Relaxed structures: Im-3m Na(100) on Pm-3m Ti3AlN(100)

5 cells of Na(100) on 5 of Ti3AlN(100), with [021] along [012]; the film is strained by −1.8% and −1.8% in the plane and +3.0% along its normal. The learned potential PET-MAD placed the film on the substrate, for up to three pairs of terminations. DFT then relaxed up to 6 Å on each side of the interface, with the rest of the substrate held and the rest of the film rigid, and the same atoms of each slab alone.

The interface (Al15N15Na30Ti45), relaxed in r2SCAN+rVV10:
105
Lattice="4.1096 8.2193 0 -8.2193 4.1096 0 0 0 38.4" pbc="T T F"
N -2.056 2.054 7.526
N -6.165 6.164 7.526
N -2.056 6.164 7.526
N 2.054 6.164 7.526
N -2.056 10.274 7.526
Ti -4.113 2.057 7.859
Ti -0.003 2.057 7.859
Ti -6.168 4.109 7.862
Ti -2.058 4.109 7.862
Ti 2.051 4.109 7.862
Ti -4.113 6.167 7.859
Ti -0.003 6.167 7.859
Ti -2.058 8.219 7.862
Ti 2.051 8.219 7.862
Ti -4.113 10.276 7.859
Al -0.001 0.002 9.718
Ti -2.057 2.058 9.726
Al -4.111 4.112 9.718
Al -0.001 4.112 9.718
Ti -6.167 6.167 9.726
Ti -2.057 6.167 9.726
Ti 2.052 6.167 9.726
Al -4.111 8.221 9.718
Al -0.001 8.221 9.718
Ti -2.057 10.277 9.726
N -2.058 2.055 11.777
Ti -0.005 2.052 11.774
Ti -6.165 4.111 11.774
Ti -2.056 4.111 11.774
Ti 2.054 4.111 11.774
N -6.168 6.165 11.777
Ti -4.115 6.162 11.774
N -2.058 6.165 11.777
Ti -0.005 6.162 11.774
N 2.051 6.165 11.777
Ti -2.056 8.22 11.774
Ti 2.054 8.22 11.774
Ti -4.115 10.272 11.774
N -2.058 10.275 11.777
Ti -0.005 10.272 11.774
Al -0.003 0.001 13.816
Ti -2.061 2.054 13.825
Al -4.115 4.111 13.818
Al -0.004 4.109 13.816
Ti -6.164 6.161 13.827
Ti -2.061 6.164 13.827
Ti 2.051 6.167 13.825
Al -4.111 8.219 13.816
Al -0.002 8.219 13.818
Ti -2.055 10.275 13.824
Ti -4.112 2.059 15.806
Ti -0.003 2.058 15.801
Ti -6.174 4.112 15.808
Ti -2.068 4.112 15.805
Ti 2.056 4.109 15.798
Ti -4.113 6.169 15.815
Ti -0.004 6.16 15.803
Ti -2.053 8.22 15.807
Ti 2.054 8.221 15.806
Ti -4.113 10.274 15.797
N -2.058 2.057 15.885
N -6.168 6.167 15.89
N -2.058 6.165 15.89
N 2.053 6.164 15.885
N -2.057 10.274 15.881
Al -0.008 4.101 17.833
Al 0.024 8.213 17.842
Al 0.001 0.003 17.86
Ti -2.046 2.083 17.87
Al -4.136 4.119 17.863
Ti 2.057 6.138 17.871
Ti -6.187 6.179 17.884
Ti -2.062 6.16 17.884
Al -4.104 8.231 17.851
Ti -2.074 10.292 17.861
Na -0.048 5.838 20.488
Na -4.164 6.363 20.471
Na 2.291 8.327 20.479
Na -1.47 8.696 20.512
Na -2.975 3.427 20.79
Na -6.424 3.843 20.752
Na 0.397 2.757 20.882
Na -4.755 9.421 20.927
Na -2.073 6.543 23.135
Na 0.502 8.848 23.176
Na 1.146 5.541 23.948
Na -5.392 6.518 23.998
Na -2.572 9.891 23.963
Na -0.302 0.536 24.071
Na -2.708 3.565 24.414
Na 0.115 3.152 26.447
Na -5.639 3.974 26.447
Na -2.351 6.44 26.447
Na 0.936 8.906 26.447
Na -4.817 9.728 26.447
Na -0.296 0.275 28.574
Na -2.762 3.563 28.574
Na 0.526 6.028 28.574
Na -5.228 6.85 28.574
Na -1.94 9.316 28.574
Na 0.118 3.151 30.795
Na -5.635 3.973 30.795
Na -2.347 6.439 30.795
Na 0.94 8.905 30.795
Na -4.813 9.726 30.795

The strained slab of Im-3m Na(100) alone (Na30), relaxed in r2SCAN+rVV10:
30
Lattice="4.1096 8.2193 0 -8.2193 4.1096 0 0 0 24" pbc="T T F"
Na -0.327 0.283 6.584
Na -2.792 3.571 6.584
Na 0.495 6.037 6.584
Na -5.258 6.859 6.584
Na -1.971 9.325 6.584
Na 0.081 3.162 8.804
Na -5.672 3.984 8.804
Na -2.384 6.45 8.804
Na 0.903 8.915 8.804
Na -4.85 9.737 8.804
Na -0.33 0.285 10.933
Na -2.796 3.573 10.933
Na 0.491 6.038 10.933
Na -5.262 6.86 10.933
Na -1.974 9.326 10.933
Na 0.081 3.164 13.069
Na -5.672 3.986 13.069
Na -2.385 6.452 13.069
Na 0.903 8.918 13.069
Na -4.85 9.74 13.069
Na -0.329 0.287 15.195
Na -2.795 3.575 15.195
Na 0.492 6.04 15.195
Na -5.261 6.862 15.195
Na -1.973 9.328 15.195
Na 0.085 3.163 17.416
Na -5.668 3.985 17.416
Na -2.381 6.451 17.416
Na 0.907 8.917 17.416
Na -4.846 9.739 17.416

The interface (Al15N15Na30Ti45), relaxed in r2SCAN+rVV10:
105
Lattice="4.1096 8.2193 0 -8.2193 4.1096 0 0 0 38.4" pbc="T T F"
Al 0.002 0.002 7.622
Ti -2.058 2.057 7.558
Al -4.108 4.112 7.622
Al 0.002 4.112 7.622
Ti -6.167 6.167 7.558
Ti -2.058 6.167 7.558
Ti 2.052 6.167 7.558
Al -4.108 8.222 7.622
Al 0.002 8.222 7.622
Ti -2.058 10.276 7.558
Ti -4.111 2.054 9.576
N -2.054 2.055 9.565
Ti -0.001 2.054 9.576
Ti -6.163 4.11 9.578
Ti -2.054 4.11 9.578
Ti 2.056 4.11 9.578
N -6.163 6.164 9.565
Ti -4.111 6.164 9.576
N -2.054 6.164 9.565
Ti -0.001 6.164 9.576
N 2.056 6.164 9.565
Ti -2.054 8.219 9.578
Ti 2.056 8.219 9.578
Ti -4.111 10.274 9.576
N -2.054 10.274 9.565
Ti -2.053 2.056 11.616
Al -8.217 4.111 11.636
Al -4.107 4.111 11.636
Al 0.002 4.111 11.636
Ti -6.163 6.166 11.616
Ti -2.053 6.166 11.616
Ti 2.057 6.166 11.616
Al -4.107 8.22 11.636
Al 0.002 8.22 11.636
Ti -2.053 10.275 11.616
Ti 0.002 2.025 13.606
Ti -6.192 4.111 13.604
Ti 2.086 8.22 13.604
Ti -4.108 10.307 13.605
Ti -4.108 2.055 13.713
N -2.056 2.051 13.674
Ti -2.013 4.101 13.684
Ti -4.117 6.125 13.684
N -6.167 6.169 13.673
N -2.053 6.166 13.652
Ti 0.012 6.206 13.685
N 2.061 6.162 13.673
Ti -6.162 8.22 13.714
Ti -2.094 8.23 13.685
N -2.05 10.28 13.674
Ti -1.954 1.969 15.714
Al -4.13 4.096 15.698
Al 0.016 4.089 15.697
Ti -6.247 6.064 15.714
Ti -2.054 6.165 15.675
Ti 2.142 6.268 15.714
Al -4.123 8.242 15.698
Al 0.023 8.235 15.698
Ti -2.154 10.362 15.714
Al 0.002 0.001 15.815
Ti -4.109 2.056 17.475
Ti -2.035 4.116 17.484
Ti 2.056 4.111 17.474
Ti -4.102 6.146 17.486
Ti -0.005 6.184 17.485
Ti -2.072 8.214 17.485
Ti 0.018 2.093 17.745
Ti -6.125 4.095 17.748
Ti 2.018 8.237 17.748
Ti -4.125 10.238 17.747
N -2.061 2.082 17.91
N -6.137 6.174 17.91
N -2.053 6.165 17.862
N 2.03 6.158 17.91
N -2.046 10.249 17.91
Na -2.38 2.623 20.244
Na 1.494 5.839 20.244
Na -5.605 6.493 20.245
Na -1.728 9.715 20.244
Na -2.054 6.169 20.397
Na 0 0.004 20.616
Na 0.265 3.102 22.498
Na -5.123 3.845 22.497
Na 1.014 8.491 22.494
Na -4.372 9.239 22.496
Na 0.001 0.007 24.454
Na -2.454 3.343 24.507
Na 0.781 5.771 24.505
Na -4.885 6.571 24.503
Na -1.652 9.003 24.507
Na 0.413 2.885 26.569
Na -5.34 3.707 26.569
Na -2.053 6.173 26.569
Na 1.235 8.638 26.569
Na -4.518 9.46 26.569
Na 0.003 0.007 28.695
Na -2.463 3.295 28.695
Na 0.824 5.761 28.695
Na -4.929 6.583 28.695
Na -1.641 9.049 28.695
Na 0.417 2.883 30.917
Na -5.337 3.705 30.917
Na -2.049 6.171 30.917
Na 1.239 8.637 30.917
Na -4.514 9.459 30.917
